Relaxed structures from a DFT study of these cases:
- trimethylaluminium adsorbed on a full inhibitor layer of (dimethylamino)trimethylsilane (bound by SiMe3(NMe2) + H* → SiC3H9* + C2H7N; 2.8 per nm²) on amorphous SiO2 with 4.1 OH per nm²
- the reaction O-H* + AlMe3 → O-AlMe2* + CH4 (AlMe3 = trimethylaluminium) at a full inhibitor layer of (dimethylamino)trimethylsilane (bound by SiMe3(NMe2) + H* → SiC3H9* + C2H7N; 2.8 per nm²) on amorphous SiO2 with 4.1 OH per nm²
- the reaction O-[C3H9Si]* + AlMe3 → O-AlMe2* + [C3H9Si]Me (AlMe3 = trimethylaluminium) at a full inhibitor layer of (dimethylamino)trimethylsilane (bound by SiMe3(NMe2) + H* → SiC3H9* + C2H7N; 2.8 per nm²) on amorphous SiO2 with 4.1 OH per nm²
- trimethylaluminium adsorbed on a full inhibitor layer of (dimethylamino)trimethylsilane (bound by SiMe3(NMe2) + H* → SiC3H9* + C2H7N; 2.8 per nm²), less one molecule per cell, on amorphous SiO2 with 4.1 OH per nm²
- the reaction O-H* + AlMe3 → O-AlMe2* + CH4 (AlMe3 = trimethylaluminium) at a full inhibitor layer of (dimethylamino)trimethylsilane (bound by SiMe3(NMe2) + H* → SiC3H9* + C2H7N; 2.8 per nm²), less one molecule per cell, on amorphous SiO2 with 4.1 OH per nm²
- the reaction O-[C3H9Si]* + AlMe3 → O-AlMe2* + [C3H9Si]Me (AlMe3 = trimethylaluminium) at a full inhibitor layer of (dimethylamino)trimethylsilane (bound by SiMe3(NMe2) + H* → SiC3H9* + C2H7N; 2.8 per nm²), less one molecule per cell, on amorphous SiO2 with 4.1 OH per nm²

They can include metastable forms and reference structures, such as a clean host or a free molecule. Learned potentials proposed many of the starting structures, and made any amorphous part.

A slab (AlC14H49O60Si33), relaxed in r2SCAN+rVV10 with the first 34 atoms held:
157
Lattice="12.0481 0 0 -0.1842 12.0409 0 0 0 30" pbc="T T F"
H 6.495 8.504 6
H 1.397 2.37 6.221
H 5.891 4.253 6.189
H 11.44 11.547 6.235
O 0.269 11.591 6.618
O 0.771 2.226 6.933
O 8.161 3.645 7.092
H 10.633 4.226 7.212
Si 6.606 3.958 7.436
Si 6.571 8.685 7.449
Si 0.771 0.764 7.654
O 7.192 10.182 7.744
H 2.94 4.14 7.884
Si 9.444 3.98 8.027
O 5.941 2.668 8.148
O 7.549 7.546 8.092
O 5.076 8.57 8.086
O 2.237 0.405 8.21
O 6.488 5.182 8.481
O 9.145 0.083 8.704
O 11.695 0.874 8.784
O 9.067 5.368 8.81
O 3.884 10.753 8.875
O 9.703 2.679 8.951
Si 7.654 6.183 8.968
Si 7.948 10.878 9.001
Si 3.326 0.06 9.346
Si 10.2 1.178 9.301
Si 4.285 9.267 9.312
O 8.806 9.659 9.647
O 2.968 8.441 9.835
O 6.863 11.426 10.101
O 5.329 9.28 10.562
O 2.308 11.819 10.685
Si 3.011 4.306 9.325
O 3.035 5.901 9.455
O 4.469 1.162 9.663
Si 5.352 2.518 9.651
O 4.368 3.74 9.991
O 1.79 3.62 10.143
O 7.33 6.461 10.525
Si 2.859 7.022 10.573
O 6.555 2.652 10.727
O 10.335 1.097 10.911
Si 9.205 9.489 11.218
O 1.407 6.774 11.261
O 10.679 10.058 11.496
O 11.745 3.27 11.558
O 4.135 7.037 11.588
O 9.045 3.193 11.748
Si 1.315 3.328 11.665
O 9.023 7.979 11.74
Si 7.112 11.492 11.716
Si 10.451 2.375 11.908
Si 4.989 8.397 11.921
Si 7.587 2.486 11.953
Si 7.692 7.074 11.974
Si 1.998 0.309 12.121
O 7.886 0.902 12.064
O 8.204 10.39 12.095
O 1.996 1.943 12.201
O 0.296 11.893 12.361
O 6.423 7.955 12.522
O 1.722 4.582 12.642
Si 1.174 6.122 12.734
Si 11.372 10.694 12.81
O 5.906 11.221 12.763
O 4.007 9.253 12.878
O 8.01 5.932 13.051
O 2.735 11.614 13.233
O 11.716 6.084 13.345
O 10.68 1.928 13.443
O 7.008 2.936 13.392
O 0.202 9.458 13.379
O 1.906 7.229 13.687
Si 3.362 10.288 13.939
O 10.307 11.368 13.859
H 9.813 3.898 14.299
Si 1.116 8.517 14.332
Si 5.904 11.408 14.398
Si 10.158 0.809 14.501
Si 8.486 5.707 14.592
O 6.045 0.94 14.698
H 3.988 2.819 14.674
O 8.615 1.212 14.785
Si 7.227 2.058 14.757
O 9.045 4.189 14.799
H 4.723 4.419 14.766
Si 11.302 6.488 14.89
O 9.716 6.752 14.886
O 2.277 9.506 14.861
O 4.513 10.784 14.941
H 1.838 0.888 14.952
O 7.112 10.701 15.181
C 4.227 3.641 15.352
O 0.056 7.841 15.356
H 1.275 2.448 15.543
O 7.315 5.977 15.627
H 4.67 8.057 15.596
H 3.285 4.047 15.727
H 4.118 6.405 15.739
O 10.911 0.932 15.906
C 1.591 1.448 15.855
O 11.728 5.297 15.883
H -0.047 10.3 16.007
O 6.878 2.882 16.095
H 9.715 9.801 16.081
C 4.605 7.213 16.29
H 2.51 1.543 16.427
H 8.73 8.395 16.399
Si 5.347 3.071 16.726
Si 0.228 0.606 16.787
C 8.966 9.394 16.765
Si 7.528 10.562 16.792
H 4.551 0.699 16.893
Al 6.391 6.693 16.874
C 0.257 10.806 16.922
H 3.934 7.522 17.096
H 1.293 10.532 17.129
H 9.228 0.455 17.311
H 10.226 3.073 17.327
H 5.495 9.171 17.382
H 7.547 0.919 17.498
Si 11.619 5.135 17.538
C 8.252 0.098 17.626
C 4.755 1.521 17.578
H 1.559 3.62 17.6
H 9.262 4.513 17.566
H 9.432 9.297 17.748
H 11.681 10.407 17.725
H 5.301 10.869 17.738
C 6.018 10.045 17.759
C 10.179 4.01 17.884
H 1.983 5.312 17.869
H 10.357 7.226 17.941
H 4.865 5.208 17.963
H 3.839 1.744 18.134
C 5.516 4.337 18.095
C 1.246 4.536 18.101
H 0.041 7.51 18.117
H 6.558 4.643 18.212
H 5.493 1.19 18.312
C 11.288 6.796 18.316
C 0.021 1.22 18.532
H -0.03 2.299 18.638
C 7.264 7.042 18.589
H 7.743 8.017 18.656
H 8.115 11.918 18.699
H 8.035 6.295 18.8
H 6.28 9.866 18.804
H 10.085 3.776 18.948
H 11.166 0.793 18.974
H 0.872 0.863 19.121
H 5.232 3.911 19.06
H 1.276 4.362 19.179
H 11.184 6.688 19.4
H 6.53 6.987 19.4

A slab (C12H44O60Si33), relaxed in r2SCAN+rVV10 with the first 34 atoms held:
149
Lattice="12.0481 0 0 -0.1842 12.0409 0 0 0 27.5" pbc="T T F"
H 6.495 8.504 6
H 1.397 2.37 6.221
H 5.891 4.253 6.189
H 11.44 11.547 6.235
O 0.269 11.591 6.618
O 0.771 2.226 6.933
O 8.161 3.645 7.092
H 10.633 4.226 7.212
Si 6.606 3.958 7.436
Si 6.571 8.685 7.449
Si 0.771 0.764 7.654
O 7.192 10.182 7.743
H 2.94 4.14 7.884
Si 9.444 3.98 8.027
O 5.941 2.668 8.148
O 7.549 7.546 8.092
O 5.076 8.57 8.086
O 2.237 0.405 8.21
O 6.488 5.182 8.481
O 9.145 0.083 8.704
O 11.695 0.874 8.784
O 9.067 5.368 8.81
O 3.884 10.753 8.875
O 9.703 2.679 8.951
Si 7.654 6.183 8.968
Si 7.948 10.878 9
Si 3.326 0.06 9.347
Si 10.2 1.178 9.301
Si 4.285 9.267 9.312
O 8.806 9.659 9.647
O 2.968 8.441 9.835
O 6.863 11.426 10.101
O 5.329 9.28 10.562
O 2.308 11.819 10.685
Si 3.006 4.3 9.327
O 3.003 5.895 9.462
O 4.467 1.166 9.662
Si 5.352 2.521 9.654
O 4.373 3.75 9.986
O 1.798 3.588 10.142
O 7.298 6.453 10.515
Si 2.841 7.021 10.579
O 6.543 2.648 10.749
O 10.333 1.102 10.909
Si 9.212 9.497 11.218
O 1.397 6.769 11.285
O 10.682 10.042 11.541
O 11.748 3.26 11.56
O 4.134 7.031 11.578
O 9.043 3.196 11.74
Si 1.316 3.307 11.666
O 9.019 7.975 11.698
Si 7.11 11.49 11.718
Si 10.448 2.377 11.919
Si 7.688 7.084 11.937
Si 4.981 8.392 11.908
Si 7.598 2.479 11.958
Si 2 0.285 12.134
O 7.895 0.895 12.068
O 8.195 10.38 12.096
O 1.994 1.921 12.211
O 0.304 11.86 12.382
O 6.422 7.962 12.518
O 1.735 4.563 12.634
Si 1.178 6.097 12.76
O 5.905 11.24 12.774
O 4.019 9.251 12.868
Si 11.38 10.67 12.861
O 8.016 5.972 13.045
O 2.732 11.588 13.254
O 10.672 1.894 13.434
O 7.049 2.905 13.422
O 11.744 6.045 13.421
O 0.218 9.434 13.428
O 1.933 7.197 13.696
O 10.326 11.358 13.909
Si 3.374 10.262 13.951
Si 1.147 8.478 14.36
Si 5.916 11.361 14.417
Si 10.173 0.812 14.525
H 4.217 3.508 14.595
Si 8.346 6.21 14.626
H 5.114 5.027 14.728
O 9.735 7.047 14.749
H 6.7 7.704 14.738
O 6.04 0.89 14.784
O 8.616 1.183 14.82
Si 7.215 1.992 14.768
H 1.527 2.128 14.757
Si 11.254 6.533 14.918
O 2.341 9.425 14.873
O 4.525 10.746 14.955
O 7.123 10.595 15.138
C 4.534 4.29 15.291
O 7.126 7.046 15.298
H 1.014 11.324 15.31
O 8.633 4.854 15.414
O 0.126 7.803 15.417
H 0.704 3.372 15.693
H 7.947 4.225 15.702
H 3.631 4.789 15.656
C 1.288 2.453 15.774
O 10.914 0.995 15.932
O 6.951 2.951 16.047
O 11.42 5.366 16.001
H 9.427 8.878 16.2
H 2.234 2.688 16.264
H 9.975 10.542 16.397
C 1 11.519 16.38
Si 0.358 1.104 16.653
Si 5.531 3.602 16.701
H 2.037 11.499 16.722
C 9.293 9.786 16.787
Si 7.55 10.402 16.754
H 0.468 10.692 16.86
H 4.348 1.432 16.979
H 6.286 8.277 17.089
H 10.107 2.983 17.332
H 8.429 0.688 17.375
H 6.638 5.718 17.38
H 6.681 0.472 17.548
H 5.325 9.693 17.542
C 4.62 2.269 17.626
Si 11.154 5.234 17.641
C 6.327 9.256 17.564
C 7.465 12.025 17.67
H 8.95 4.204 17.842
H 9.428 7.001 17.844
H 9.588 9.575 17.818
C 6.074 4.928 17.88
C 9.967 3.843 17.989
H 1.315 4.134 18.006
H 3.702 2.681 18.056
H 11.043 7.676 18.094
H 1.4 5.882 18.234
H 5.196 5.393 18.337
C 10.408 6.81 18.29
C 0.787 4.995 18.416
C 0.154 1.347 18.486
H 5.221 1.886 18.453
H 6.602 9.11 18.613
H 6.686 4.516 18.686
H 7.588 11.818 18.737
H 11.947 2.357 18.792
H 11.429 0.672 18.862
H 1.093 1.074 18.977
H 10.054 3.501 19.023
H 10.266 6.732 19.372
H 0.709 4.861 19.498

A slab (AlC15H53O60Si33), relaxed in r2SCAN+rVV10 with the first 34 atoms held:
162
Lattice="12.0481 0 0 -0.1842 12.0409 0 0 0 30" pbc="T T F"
H 6.495 8.504 6
H 1.397 2.37 6.221
H 5.891 4.253 6.189
H 11.44 11.547 6.236
O 0.269 11.591 6.618
O 0.771 2.226 6.933
O 8.161 3.645 7.092
H 10.633 4.226 7.212
Si 6.606 3.958 7.436
Si 6.571 8.685 7.449
Si 0.771 0.764 7.654
O 7.192 10.182 7.744
H 2.94 4.14 7.884
Si 9.444 3.98 8.027
O 5.941 2.668 8.148
O 7.549 7.546 8.092
O 5.076 8.57 8.086
O 2.237 0.405 8.21
O 6.488 5.182 8.481
O 9.145 0.083 8.704
O 11.695 0.874 8.784
O 9.067 5.368 8.81
O 3.884 10.753 8.875
O 9.703 2.679 8.951
Si 7.654 6.183 8.968
Si 7.948 10.878 9.001
Si 3.326 0.06 9.346
Si 10.2 1.178 9.301
Si 4.285 9.267 9.312
O 8.806 9.659 9.647
O 2.968 8.441 9.835
O 6.863 11.426 10.101
O 5.329 9.28 10.562
O 2.308 11.819 10.685
Si 3.014 4.302 9.33
O 3.017 5.897 9.472
O 4.469 1.164 9.662
Si 5.359 2.516 9.658
O 4.379 3.746 9.99
O 1.802 3.607 10.153
O 7.294 6.458 10.514
Si 2.848 7.025 10.584
O 6.546 2.634 10.759
O 10.344 1.098 10.907
Si 9.215 9.484 11.21
O 1.403 6.781 11.294
O 10.689 10.039 11.496
O 11.744 3.275 11.557
O 4.131 7.042 11.593
O 9.051 3.181 11.739
Si 1.31 3.323 11.672
O 9.021 7.965 11.701
Si 7.118 11.475 11.718
Si 10.458 2.369 11.922
Si 7.684 7.08 11.941
Si 4.979 8.405 11.919
Si 7.609 2.461 11.965
Si 2.006 0.303 12.13
O 7.905 0.877 12.073
O 8.204 10.366 12.093
O 1.981 1.935 12.214
O 0.324 11.84 12.38
O 6.419 7.962 12.525
O 1.72 4.579 12.651
Si 1.18 6.116 12.766
Si 11.376 10.662 12.821
O 5.918 11.204 12.773
O 4.001 9.26 12.878
O 8.005 5.953 13.037
O 2.769 11.639 13.243
O 10.706 1.873 13.427
O 7.088 2.876 13.438
O 11.739 6.086 13.42
O 0.181 9.394 13.38
O 1.927 7.226 13.709
Si 3.381 10.309 13.946
O 10.317 11.326 13.867
Si 1.154 8.529 14.326
H 4.364 3.059 14.401
Si 5.951 11.315 14.419
Si 10.235 0.778 14.521
H 4.884 4.744 14.52
Si 8.34 6.148 14.624
O 9.713 7.026 14.725
O 6.125 0.838 14.785
Si 7.279 1.961 14.782
H 6.65 7.585 14.772
O 8.692 1.174 14.858
Si 11.225 6.533 14.914
O 2.288 9.527 14.86
O 4.537 10.751 14.958
C 4.452 3.91 15.081
O 7.127 10.496 15.134
O 7.108 6.939 15.321
H 3.441 4.198 15.38
O 8.693 4.789 15.384
O 0.138 7.877 15.437
H 8.015 4.187 15.746
H 2.116 0.469 15.821
O 11.072 0.876 15.865
O 6.97 2.915 16.052
H 2.966 6.355 16.102
O 11.595 5.64 16.172
H 9.207 8.556 16.418
H 9.91 10.175 16.417
H 1.208 11.038 16.482
H 1.035 3.187 16.585
Si 5.456 3.471 16.586
C 1.615 0.043 16.695
Si 7.466 10.269 16.771
H 4.463 1.225 16.94
C 9.16 9.536 16.889
Si 0.075 0.983 17.136
C 2.495 6.385 17.087
Al 0.587 6.775 17.098
H 6.133 8.184 17.086
H 8.371 0.562 17.331
H 6.598 5.556 17.283
C 0.468 2.774 17.424
H 5.168 9.633 17.423
H 2.33 0.06 17.522
C 4.601 2.125 17.541
H 11.615 3.379 17.523
H 2.666 5.406 17.549
C 6.158 9.181 17.526
H 6.631 0.356 17.552
C 5.817 4.914 17.69
H 3.043 7.117 17.689
C 7.415 11.906 17.662
H 3.609 2.481 17.836
H 9.323 3.712 17.813
H 4.924 5.53 17.811
H 9.431 9.42 17.941
H 1.065 2.898 18.332
H 8.895 6.595 18.412
H 0.125 8.875 18.394
H 5.142 1.861 18.452
H 11.113 11.139 18.499
C 11.326 0.183 18.617
C -0.105 7.821 18.587
H 6.362 9.065 18.594
H 7.93 3.112 18.712
H 6.131 4.576 18.679
H 7.566 11.725 18.731
H 10.301 0.524 18.767
C 8.975 3.409 18.805
H 10.869 7.753 18.753
H 9.54 2.522 19.101
C 8.578 6.408 19.441
H 11.89 0.402 19.527
H 11.633 5.099 19.487
H 7.487 6.433 19.457
H 0.393 7.56 19.524
Si 9.238 4.767 20.067
H 8.938 7.234 20.059
C 11.077 4.892 20.405
H 11.455 3.95 20.813
H 11.31 5.687 21.116
H 7.285 4.199 21.501
C 8.36 4.311 21.659
H 8.737 3.365 22.058
H 8.503 5.074 22.428

A slab (AlC11H41O60Si32), relaxed in r2SCAN+rVV10 with the first 34 atoms held:
145
Lattice="12.0481 0 0 -0.1842 12.0409 0 0 0 30" pbc="T T F"
H 6.495 8.504 6
H 1.397 2.37 6.221
H 5.891 4.253 6.189
H 11.44 11.547 6.235
O 0.269 11.591 6.618
O 0.771 2.226 6.933
O 8.161 3.645 7.092
H 10.633 4.226 7.212
Si 6.606 3.958 7.436
Si 6.571 8.685 7.449
Si 0.771 0.764 7.654
O 7.192 10.182 7.744
H 2.94 4.14 7.884
Si 9.444 3.98 8.027
O 5.941 2.668 8.148
O 7.549 7.546 8.092
O 5.076 8.57 8.086
O 2.237 0.405 8.21
O 6.488 5.182 8.481
O 9.145 0.083 8.704
O 11.695 0.874 8.784
O 9.067 5.368 8.81
O 3.884 10.753 8.875
O 9.703 2.679 8.951
Si 7.654 6.183 8.968
Si 7.948 10.878 9.001
Si 3.326 0.06 9.346
Si 10.2 1.178 9.301
Si 4.285 9.267 9.312
O 8.806 9.659 9.647
O 2.968 8.441 9.835
O 6.863 11.426 10.101
O 5.329 9.28 10.562
O 2.308 11.819 10.685
Si 3.014 4.3 9.329
O 3.029 5.896 9.46
O 4.47 1.162 9.661
Si 5.358 2.515 9.658
O 4.376 3.742 9.99
O 1.799 3.612 10.155
O 7.288 6.46 10.512
Si 2.861 7.021 10.573
O 6.541 2.632 10.765
O 10.337 1.094 10.907
Si 9.21 9.478 11.211
O 1.418 6.786 11.277
O 11.733 3.271 11.55
O 10.686 10.024 11.502
O 4.14 7.037 11.586
O 9.041 3.178 11.745
Si 1.299 3.32 11.67
O 9.014 7.96 11.703
Si 7.113 11.472 11.718
Si 10.449 2.367 11.92
Si 7.676 7.075 11.942
Si 4.978 8.404 11.919
Si 7.601 2.457 11.974
Si 1.997 0.295 12.131
O 7.897 0.873 12.08
O 8.201 10.364 12.093
O 1.965 1.928 12.211
O 0.316 11.825 12.376
O 6.416 7.963 12.529
O 1.701 4.579 12.649
Si 1.172 6.122 12.741
Si 11.37 10.648 12.828
O 5.908 11.198 12.77
O 3.988 9.248 12.877
O 7.99 5.941 13.032
O 2.75 11.625 13.25
O 11.701 6.134 13.318
O 10.699 1.87 13.424
O 7.08 2.869 13.45
O 0.164 9.383 13.406
O 1.908 7.21 13.717
Si 3.363 10.292 13.948
O 10.309 11.321 13.866
Si 1.134 8.509 14.35
Si 5.936 11.308 14.415
Si 10.23 0.773 14.516
H 4.388 3.26 14.457
Si 8.332 6.116 14.62
H 5.036 4.894 14.657
O 9.704 6.994 14.725
O 6.112 0.831 14.788
Si 7.273 1.946 14.789
Si 11.223 6.499 14.842
H 6.645 7.553 14.786
O 8.686 1.157 14.856
O 2.275 9.51 14.87
O 4.522 10.741 14.954
O 7.114 10.49 15.128
C 4.538 4.071 15.176
O 7.103 6.902 15.329
O 8.695 4.751 15.36
O 0.109 7.833 15.445
H 3.552 4.421 15.489
H 8.031 4.153 15.751
O 11.073 0.877 15.856
O 11.659 5.51 15.999
H 1.972 -0.001 16.064
O 6.991 2.885 16.077
H 2.975 6.532 16.22
H 9.263 8.616 16.331
H 1.295 2.98 16.43
H 9.916 10.252 16.402
Si 5.51 3.486 16.652
C 9.187 9.571 16.849
Si 7.474 10.264 16.759
H 4.41 1.273 16.877
H 0.837 10.798 16.887
C 1.21 11.822 16.966
Al 0.513 6.62 17.078
H 6.173 8.157 17.082
Si 0.006 0.999 17.178
C 2.454 6.457 17.178
H 8.33 0.567 17.329
C 0.646 2.737 17.276
H 11.869 3.452 17.26
H 6.523 5.639 17.331
H 5.193 9.593 17.417
C 4.578 2.136 17.526
C 6.189 9.154 17.52
H 6.596 0.316 17.568
H 2.721 5.485 17.607
C 7.395 11.892 17.664
H 3.598 2.522 17.82
C 5.973 4.84 17.83
H 2.88 7.217 17.841
H 1.901 11.858 17.812
H 9.471 9.411 17.892
H 1.215 2.884 18.198
H 5.08 5.285 18.272
H 5.087 1.8 18.431
H 10.469 7.2 18.46
H 6.593 4.447 18.64
C 11.548 7.296 18.596
H 6.393 9.044 18.589
H 10.434 11.631 18.625
C 11.051 0.59 18.69
H 7.564 11.707 18.728
H 10.234 1.301 18.831
H 11.762 8.353 18.789
H 11.808 6.757 19.513
H 11.681 0.625 19.582

A slab (AlC12H45O60Si32), relaxed in r2SCAN+rVV10 with the first 34 atoms held:
150
Lattice="12.0481 0 0 -0.1842 12.0409 0 0 0 27.5" pbc="T T F"
H 6.495 8.504 6
H 1.397 2.37 6.221
H 5.891 4.253 6.189
H 11.44 11.547 6.235
O 0.269 11.591 6.618
O 0.771 2.226 6.933
O 8.161 3.645 7.092
H 10.633 4.226 7.212
Si 6.606 3.958 7.436
Si 6.571 8.685 7.449
Si 0.771 0.764 7.654
O 7.192 10.182 7.743
H 2.94 4.14 7.884
Si 9.444 3.98 8.027
O 5.941 2.668 8.148
O 7.549 7.546 8.092
O 5.076 8.57 8.086
O 2.237 0.405 8.21
O 6.488 5.182 8.481
O 9.145 0.083 8.704
O 11.695 0.874 8.784
O 9.067 5.368 8.81
O 3.884 10.753 8.875
O 9.703 2.679 8.951
Si 7.654 6.183 8.968
Si 7.948 10.878 9
Si 3.326 0.06 9.347
Si 10.2 1.178 9.301
Si 4.285 9.267 9.312
O 8.806 9.659 9.647
O 2.968 8.441 9.835
O 6.863 11.426 10.101
O 5.329 9.28 10.562
O 2.308 11.819 10.685
Si 3.011 4.3 9.33
O 3.019 5.896 9.462
O 4.471 1.163 9.662
Si 5.359 2.517 9.659
O 4.376 3.744 9.988
O 1.799 3.606 10.154
O 7.282 6.457 10.509
Si 2.852 7.021 10.576
O 6.548 2.644 10.759
O 10.342 1.097 10.908
Si 9.206 9.486 11.217
O 1.41 6.776 11.286
O 10.68 10.028 11.529
O 11.744 3.266 11.567
O 4.137 7.036 11.582
Si 1.311 3.315 11.675
O 9.01 7.963 11.697
Si 7.11 11.485 11.721
O 9.053 3.182 11.76
Si 10.458 2.36 11.932
Si 7.672 7.081 11.931
Si 4.977 8.401 11.917
Si 7.606 2.467 11.97
Si 2 0.29 12.129
O 7.909 0.884 12.061
O 8.19 10.366 12.096
O 1.98 1.924 12.21
O 0.316 11.832 12.38
O 6.417 7.962 12.526
O 1.723 4.572 12.65
Si 1.192 6.113 12.759
Si 11.385 10.647 12.849
O 5.91 11.248 12.785
O 4.014 9.246 12.891
O 7.98 5.94 13.022
O 2.758 11.6 13.227
O 10.709 1.862 13.438
O 7.069 2.881 13.44
O 11.736 6.086 13.385
O 0.195 9.39 13.414
O 1.945 7.209 13.707
O 10.34 11.319 13.909
Si 3.372 10.286 13.954
Si 1.153 8.489 14.365
Si 5.929 11.351 14.433
Si 10.217 0.776 14.537
Si 8.326 6.169 14.594
O 9.681 7.073 14.663
O 6.091 0.873 14.83
O 8.662 1.157 14.813
Si 7.267 1.973 14.79
H 4.192 3.166 14.81
H 4.974 4.753 14.774
Si 11.206 6.608 14.846
H 6.6 7.544 14.809
H 1.867 0.825 14.915
O 2.295 9.498 14.878
O 4.519 10.766 14.958
O 7.114 10.538 15.14
O 7.081 6.892 15.33
C 4.495 4.017 15.426
O 8.746 4.81 15.358
O 0.128 7.779 15.411
H 1.496 2.41 15.593
H 8.093 4.175 15.739
C 1.705 1.368 15.846
H 3.587 4.467 15.836
O 10.97 0.938 15.933
H 10.394 4.877 15.897
O 11.238 5.393 15.964
O 7.068 2.951 16.066
H 9.726 9.574 16.095
H -0.055 10.301 16.098
H 2.643 1.338 16.402
Si 0.302 0.626 16.813
Si 5.629 3.498 16.805
H 8.834 8.22 16.791
Si 7.458 10.277 16.772
C 9.018 9.289 16.876
H 5.77 8.463 17.012
C 0.271 10.824 16.997
H 4.739 1.214 17.23
H 1.298 10.521 17.211
H 1.722 3.907 17.277
H 8.815 0.363 17.353
H 6.56 5.734 17.368
H 7.068 0.554 17.509
H 2.131 5.606 17.52
C 6.014 9.387 17.54
H 5.118 10.011 17.564
H 10.11 3.201 17.675
C 7.711 11.899 17.651
C 4.903 2.119 17.818
H 9.498 9.464 17.841
H 11.69 10.466 17.814
C 1.513 4.781 17.898
C 6.118 4.899 17.913
Al 11.664 5.335 17.936
H 11.838 7.941 18.071
H 3.937 2.447 18.213
C 10.185 4.075 18.333
H 9.234 4.616 18.257
H 5.228 5.273 18.426
C 0.164 1.365 18.505
H 0.234 2.45 18.509
H 6.261 9.116 18.57
H 5.541 1.869 18.668
H 6.826 4.563 18.674
C 11.378 7.142 18.66
H 7.778 11.696 18.725
H 10.321 7.393 18.785
H 1.889 4.554 18.902
H 11.274 1.082 18.987
H 0.982 0.971 19.117
H 10.229 3.682 19.354
H 11.829 7.196 19.658

A slab (AlC12H45O60Si32), relaxed in r2SCAN+rVV10 with the first 34 atoms held:
150
Lattice="12.0481 0 0 -0.1842 12.0409 0 0 0 27.5" pbc="T T F"
H 6.495 8.504 6
H 1.397 2.37 6.221
H 5.891 4.253 6.189
H 11.44 11.547 6.235
O 0.269 11.591 6.618
O 0.771 2.226 6.933
O 8.161 3.645 7.092
H 10.633 4.226 7.212
Si 6.606 3.958 7.436
Si 6.571 8.685 7.449
Si 0.771 0.764 7.654
O 7.192 10.182 7.743
H 2.94 4.14 7.884
Si 9.444 3.98 8.027
O 5.941 2.668 8.148
O 7.549 7.546 8.092
O 5.076 8.57 8.086
O 2.237 0.405 8.21
O 6.488 5.182 8.481
O 9.145 0.083 8.704
O 11.695 0.874 8.784
O 9.067 5.368 8.81
O 3.884 10.753 8.875
O 9.703 2.679 8.951
Si 7.654 6.183 8.968
Si 7.948 10.878 9
Si 3.326 0.06 9.347
Si 10.2 1.178 9.301
Si 4.285 9.267 9.312
O 8.806 9.659 9.647
O 2.968 8.441 9.835
O 6.863 11.426 10.101
O 5.329 9.28 10.562
O 2.308 11.819 10.685
Si 3.01 4.301 9.331
O 3.019 5.896 9.472
O 4.472 1.163 9.662
Si 5.36 2.517 9.66
O 4.376 3.743 9.989
O 1.796 3.608 10.154
O 7.277 6.452 10.51
Si 2.849 7.025 10.583
O 6.544 2.641 10.768
O 10.342 1.093 10.906
Si 9.204 9.479 11.214
O 1.408 6.782 11.295
O 10.685 10.002 11.513
O 11.741 3.265 11.569
O 4.13 7.046 11.595
O 9.059 3.181 11.748
Si 1.307 3.318 11.674
O 9.002 7.957 11.695
Si 7.113 11.484 11.719
Si 10.459 2.354 11.93
Si 7.664 7.078 11.932
Si 4.974 8.409 11.92
Si 7.615 2.463 11.968
Si 1.985 0.297 12.124
O 7.918 0.88 12.061
O 8.19 10.363 12.095
O 1.975 1.929 12.211
O 0.294 11.844 12.34
O 6.411 7.961 12.528
O 1.718 4.573 12.652
Si 1.193 6.114 12.767
Si 11.397 10.636 12.82
O 5.906 11.257 12.778
O 4.014 9.274 12.883
O 7.979 5.941 13.027
O 2.714 11.616 13.25
O 10.701 1.848 13.434
O 11.737 6.094 13.398
O 0.249 9.401 13.369
O 7.111 2.872 13.452
O 1.95 7.2 13.721
Si 3.362 10.305 13.949
O 10.341 11.288 13.879
Si 1.169 8.499 14.352
Si 5.917 11.358 14.425
Si 10.246 0.738 14.526
H 5.394 4.937 14.641
Si 8.342 6.189 14.592
O 9.684 7.111 14.652
O 6.118 0.877 14.83
O 8.693 1.116 14.841
Si 7.31 1.956 14.796
H 4.263 3.589 14.778
Si 11.209 6.65 14.846
H 6.617 7.568 14.815
O 2.317 9.486 14.881
O 4.495 10.812 14.954
O 7.063 10.492 15.133
C 4.77 4.378 15.34
O 7.107 6.92 15.333
O 8.784 4.845 15.373
O 0.117 7.835 15.398
H 8.147 4.168 15.705
H 4.004 5.057 15.724
O 11.071 0.873 15.873
H 10.418 4.951 15.978
O 11.251 5.481 16.01
O 7.14 2.947 16.066
H 9.739 10.146 16.331
H 1.365 10.99 16.398
H 9.083 8.525 16.501
H 1.836 1.823 16.554
Si 5.751 3.666 16.752
H 2.015 4.699 16.809
H -0.137 10.131 16.771
Si 7.334 10.238 16.78
C 9.037 9.535 16.903
H 4.469 1.555 17.025
H 6.029 8.119 17.056
C 0.531 10.931 17.095
Si 11.918 0.532 17.262
H 5.024 9.552 17.329
H 8.12 0.561 17.355
C 1.169 1.843 17.421
H 2.249 6.344 17.407
H 0.748 2.843 17.502
H 6.975 5.719 17.467
C 6.017 9.123 17.478
H 6.392 0.251 17.564
C 1.78 5.38 17.634
C 4.763 2.391 17.663
C 7.203 11.863 17.681
H 10.457 3.38 17.754
C 6.399 4.928 17.946
Al 11.882 5.584 17.916
H 9.385 9.495 17.936
H 3.847 2.871 18.019
H 11.678 8.192 18.112
H 0.942 10.629 18.063
H 1.781 1.667 18.31
H 5.298 2.002 18.53
C 10.741 4.088 18.542
H 2.291 4.984 18.519
H 5.559 5.4 18.463
C 11.295 7.316 18.64
H 6.174 9.025 18.557
C 10.753 0.483 18.71
H 7.028 4.447 18.699
H 10.205 7.403 18.685
H 9.965 11.616 18.692
H 7.361 11.693 18.75
H 10.087 1.343 18.752
H 9.808 4.485 18.957
H 11.201 3.486 19.332
H 11.334 0.47 19.636
H 11.648 7.396 19.676
